Relaxed point defects in InRe4I3C14O14 (P-1)

Each is one defect in a periodic cell, named by the atoms that it adds and removes. Nearby atoms may have rearranged, and its site needn't be the most stable one. Unless it was free, the lattice is the bulk crystal's, which may come from another functional.

One interstitial H atom (C28HI6In2O28Re8, charge -1), loosely relaxed in r2SCAN+rVV10:
73
Lattice="-9.2365 -0.1727 -0.6266 4.4547 -8.4342 0.3661 -4.0408 2.1888 18.4511" pbc="T T T"
O -4.463 -1.756 0.91
I -2.901 -7.165 1.304
I 0.973 -2.354 1.433
C -5.332 -1.414 1.596
O -5.728 -4.507 2.075
I 2.554 -8.179 2.404
O -2.756 -3.746 2.498
C -5.383 -5.458 2.635
Re -6.833 -0.906 2.666
C -1.978 -3.001 2.922
Re -4.775 -7.09 3.417
Re -0.7 -1.761 3.609
C -5.736 0.299 3.664
C -6.33 -2.282 3.889
C -3.54 -6.068 4.453
C 0.092 -3.234 4.537
O -0.566 -7.42 4.597
O -5.925 -3.065 4.65
C -6.083 -6.931 4.807
O 0.538 -4.177 5.042
C -1.955 -1.442 5.013
O -2.839 -5.37 5.06
In -8.45 -0.565 5.086
O -2.772 -1.319 5.827
O 2.374 -6.612 6.281
O -5.084 -0.301 7.142
O -1.062 -5.65 7.403
C -6.216 -0.335 7.369
H -6.778 -3.009 7.53
C -7.831 -2.638 7.643
O -8.689 -3.514 7.734
Re -8.152 -0.472 7.752
O -4.122 -5.805 7.944
C -10.107 -0.804 7.92
C -3.976 -6.954 8.011
C -0.907 -5.685 8.538
O -2.002 -0.819 8.671
O -6.785 -5.519 9.368
C -7.915 -0.645 9.672
C 1.33 -5.491 10.186
C -4.788 0.693 10.201
O -4.602 -0.437 10.302
Re -0.637 -5.77 10.493
C -0.879 -3.791 10.73
O -7.762 -0.77 10.816
C -2.579 -6.002 10.882
O -1.029 -2.672 10.934
O -3.696 -6.108 11.129
O -11.111 0.185 11.897
O -6.054 -5.073 12.316
O -5.896 -1.132 13.126
In -0.297 -5.887 13.174
C -6.831 -4.98 13.174
O -9.347 -2.26 13.275
C -2.659 0.483 13.37
O -2.86 -3.465 13.557
O -8.194 0.9 13.635
C -8.874 -3.208 13.746
C -5.201 -0.425 13.73
C -7.477 1.618 14.197
C -2.441 -4.234 14.327
Re -8.047 -4.696 14.619
Re -3.971 0.611 14.762
C -6.752 -3.471 15.299
C -3.331 -1.018 15.537
Re -1.925 -5.603 15.552
O -5.956 -2.738 15.71
I -11.31 1.699 15.784
O -2.965 -1.966 16.086
C -3.421 -5.087 16.632
I -9.726 -4.172 16.794
I -5.819 0.656 16.89
O -4.291 -4.736 17.307

One interstitial H atom (C28HI6In2O28Re8, atomic moments summing to 0.9 μB), loosely relaxed in r2SCAN+rVV10:
73
Lattice="-9.2365 -0.1727 -0.6266 4.4547 -8.4342 0.3661 -4.0408 2.1888 18.4511" pbc="T T T"
O -4.912 -0.596 0.476
I -2.961 -7.145 1.305
I 0.957 -2.317 1.47
C -5.287 -1.192 1.464
H -4.726 -2.103 1.757
O -5.732 -4.528 2.045
I 2.527 -8.133 2.385
O -2.776 -3.681 2.443
C -5.395 -5.48 2.6
Re -6.967 -0.844 2.712
C -2.011 -2.936 2.887
Re -4.784 -7.114 3.436
Re -0.768 -1.672 3.628
C -5.757 0.302 3.648
C -6.363 -2.221 3.89
C -3.55 -6.066 4.456
O -0.524 -7.466 4.564
C 0.022 -3.142 4.572
O -5.897 -3.001 4.627
C -6.085 -6.924 4.839
C -2.022 -1.384 5.038
In -8.444 -0.55 5.041
O -2.844 -5.366 5.055
O 0.469 -4.071 5.103
O -2.804 -1.293 5.892
O 2.39 -6.583 6.327
O -5.152 -0.432 7.19
O -0.934 -5.796 7.396
C -6.277 -0.48 7.417
O -8.013 -3.698 7.476
C -8.11 -2.556 7.593
Re -8.24 -0.578 7.783
O -4.068 -5.886 7.881
C -3.954 -7.024 7.999
C -10.235 -0.641 7.977
C -0.789 -5.84 8.536
O -2.136 -0.469 8.758
O -6.672 -5.953 9.518
C -8.026 -0.621 9.739
C 1.427 -5.804 10.293
C -4.852 0.56 10.261
O -4.74 -0.579 10.372
Re -0.565 -5.883 10.495
C -0.706 -3.905 10.663
C -2.53 -5.982 10.848
O -0.806 -2.763 10.765
O -7.89 -0.661 10.88
O -3.656 -6.025 11.068
O -11.214 0.09 11.92
O -6.023 -5.203 12.388
O -9.3 -2.323 13.138
O -6.006 -1.111 13.138
In -0.336 -5.925 13.208
C -6.826 -5.068 13.217
C -2.748 0.418 13.403
O -2.84 -3.425 13.503
O -8.295 0.949 13.588
C -8.867 -3.259 13.668
C -5.3 -0.425 13.756
C -2.463 -4.208 14.281
C -3.115 -6.783 14.523
Re -8.086 -4.73 14.612
Re -4.059 0.594 14.791
C -6.825 -3.463 15.293
Re -2.001 -5.587 15.516
C -3.445 -1.046 15.577
O -6.072 -2.687 15.701
I -11.402 1.673 15.818
O -3.091 -2 16.12
C -3.524 -5.021 16.548
I -9.802 -4.145 16.75
I -5.949 0.69 16.882
O -4.414 -4.628 17.169

One interstitial H atom (C84HI18In6O84Re24, charge +1), relaxed in r2SCAN+rVV10:
217
Lattice="-13.6912 8.2615 -0.9927 -14.0183 -8.7797 -0.8872 -4.0408 2.1888 18.4511" pbc="T T T"
H -20.024 -0.831 -1.094
O -22.998 -1.962 -0.355
I -17.55 -2.664 0.198
O -13.749 -1.796 0.288
C -23.88 -1.649 0.328
I -16.595 1.167 0.26
I -12.803 6.011 0.474
I -20.43 -0.008 0.648
I -12.204 -7.248 0.661
I -8.335 -2.446 0.853
O -4.505 -1.589 0.923
I -7.423 1.346 0.938
C -14.628 -1.484 0.965
O -19.409 3.874 0.998
O -21.353 -3.994 1.199
O -14.995 -4.54 1.447
Re -25.369 -1.137 1.409
I -11.179 0.201 1.403
C -19.072 2.911 1.534
O -16.553 4.639 1.505
C -20.565 -3.264 1.621
C -5.389 -1.284 1.602
O -10.237 4.054 1.713
O -12.106 -3.797 1.865
C -15.783 5.395 1.921
C -14.649 -5.496 1.994
Re -16.157 -0.986 2.03
I -1.943 0.409 2.017
C -11.324 -3.059 2.291
Re -19.268 -2.032 2.298
Re -18.475 1.262 2.319
C -9.891 3.098 2.26
C -24.235 0.051 2.387
Re -14.505 6.639 2.607
Re -6.901 -0.805 2.682
Re -14.051 -7.135 2.783
O -23.474 0.736 2.935
Re -10.038 -1.828 2.986
C -15.057 0.212 3.043
Re -9.279 1.465 3.052
C -18.528 -3.495 3.281
C -15.684 -2.368 3.263
C -17.29 2.294 3.397
C -10.879 6.26 3.528
O -14.342 0.911 3.628
C -13.743 5.166 3.565
O -19.717 5.254 3.644
C -20.523 -1.664 3.694
In -27.023 -0.789 3.748
C -5.797 0.392 3.686
C -19.821 1.424 3.684
C -12.79 -6.128 3.809
O -18.111 -4.415 3.845
C -9.276 -3.304 3.938
C -6.414 -2.203 3.887
O -15.304 -3.148 4.039
O -16.605 2.971 4.041
C -15.752 7.002 4.006
C -8.031 2.494 4.068
O -13.327 4.232 4.111
C -15.355 -6.943 4.175
In -17.791 -0.632 4.344
O -5.074 1.094 4.26
O -10.499 5.477 4.303
O -12.075 -5.448 4.421
C -11.286 -1.475 4.385
C -10.586 1.644 4.442
O -8.857 -4.24 4.48
O -21.316 -1.523 4.529
O -20.601 1.579 4.53
O -7.322 3.196 4.665
O -16.54 7.151 4.846
O -16.122 -6.773 5.03
In -8.547 -0.455 5.01
O -12.082 -1.335 5.22
O -11.36 1.804 5.295
O -23.817 2.251 5.784
O -23.673 -0.797 5.88
C -24.801 -0.807 6.095
C -26.888 1.136 6.339
O -14.619 2.462 6.382
Re -26.76 -0.858 6.47
O -14.455 -0.595 6.518
O -21.808 4.631 6.471
C -15.585 -0.605 6.718
O -17.341 -3.793 6.811
C -17.437 -2.651 6.9
C -23.675 2.21 6.923
O -17.747 2.475 6.876
C -17.674 1.332 6.955
O -5.359 2.628 7.005
Re -17.553 -0.666 7.06
O -12.549 4.797 7.071
O -13.272 -5.983 7.231
C -19.547 -0.727 7.242
O -5.21 -0.438 7.165
C -12.634 5.939 7.172
O -20.687 -0.738 7.379
C -6.339 -0.451 7.374
C -14.455 2.416 7.519
O -8.497 2.632 7.494
C -8.201 -2.486 7.557
C -8.427 1.49 7.599
C -14.736 7.862 7.569
Re -8.303 -0.506 7.735
O -15.871 7.846 7.736
C -10.296 -0.553 7.94
O -11.433 -0.561 8.104
C -5.207 2.579 8.143
C -26.525 -0.918 8.419
O -20.323 2.231 8.545
C -21.462 2.223 8.689
O -15.865 -6.19 8.837
Re -23.457 2.163 8.879
C -17.002 -6.198 9
C -17.329 -0.716 9.014
C -23.329 0.166 8.997
C -23.575 4.15 9.033
O -23.25 -0.976 9.088
O -11.087 2.44 9.097
C -25.425 2.101 9.223
C -12.224 2.423 9.257
O -18.467 7.654 9.35
C -19.1 -4.269 9.38
O -26.555 2.086 9.422
O -19.187 -3.124 9.473
Re -14.217 2.363 9.469
O -26.366 -0.964 9.557
C -14.095 0.368 9.597
C -14.324 4.344 9.649
O -14.027 -0.775 9.694
C -8.071 -0.561 9.686
O -14.411 5.487 9.748
C -16.176 2.305 9.84
O -9.979 -2.969 10.112
O -17.304 2.289 10.053
Re -4.977 2.53 10.095
O -17.183 -0.76 10.153
C -4.851 0.534 10.235
C -6.94 2.468 10.459
O -8.068 2.451 10.673
O -7.915 -0.614 10.824
O -20.418 -0.145 11.346
O -19.665 2.96 11.395
In -23.204 2.142 11.594
O -15.607 8.493 11.551
O -15.214 -5.411 11.717
O -11.138 0.072 11.914
O -24.42 -1.398 11.954
O -10.417 3.21 11.99
O -22.878 5.874 12.079
C -21.166 0.031 12.214
In -13.951 2.316 12.192
C -20.459 3.113 12.228
O -19.65 7.106 12.17
O -21.268 -3.743 12.295
O -26.678 0.628 12.348
C -16.383 8.652 12.402
O -18.44 -2.512 12.454
O -15.18 -1.303 12.513
O -16.478 4.828 12.526
C -16.009 -5.273 12.553
C -23.713 -0.726 12.582
C -22.468 4.947 12.638
C -25.335 3.882 12.699
O -13.664 6.092 12.718
C -11.912 0.232 12.766
In -4.73 2.483 12.819
C -11.209 3.348 12.828
C -18.941 7.806 12.77
O -12.01 -3.607 12.903
C -25.958 1.321 12.934
C -20.879 -4.546 13.047
C -18.018 -3.446 12.998
O -17.445 0.762 12.953
C -14.472 -0.614 13.124
C -16.088 4.042 13.293
C -13.239 5.161 13.263
C -16.712 1.459 13.521
Re -22.441 0.272 13.616
O -8.207 0.938 13.572
Re -21.715 3.48 13.618
Re -17.694 8.832 13.79
Re -24.854 2.522 13.943
Re -17.256 -4.919 13.953
C -7.485 1.641 14.144
Re -13.224 0.405 14.153
Re -12.464 3.698 14.225
C -20.424 4.728 14.304
C -21.864 -1.386 14.394
Re -15.604 2.658 14.517
C -15.967 -3.688 14.643
I -29.811 1.314 14.554
C -17.092 7.195 14.581
O -19.648 5.47 14.724
O -21.542 -2.355 14.93
C -12.619 -1.228 14.942
C -11.212 4.958 14.921
C -26.379 3.031 14.994
O -15.181 -2.952 15.063
Re -6.377 2.84 15.145
O -16.754 6.236 15.128
I -20.54 1.498 15.238
O -10.465 5.734 15.349
O -12.273 -2.187 15.487
C -17.108 3.152 15.595
O -27.257 3.351 15.671
I -23.415 4.161 15.745
I -24.37 0.355 15.757
I -11.331 1.667 15.806
I -18.954 -4.303 16.087
C -7.887 3.337 16.22
I -15.085 0.51 16.263
O -17.989 3.463 16.277
I -14.184 4.304 16.348
I -5.861 0.688 16.895
O -8.767 3.662 16.896
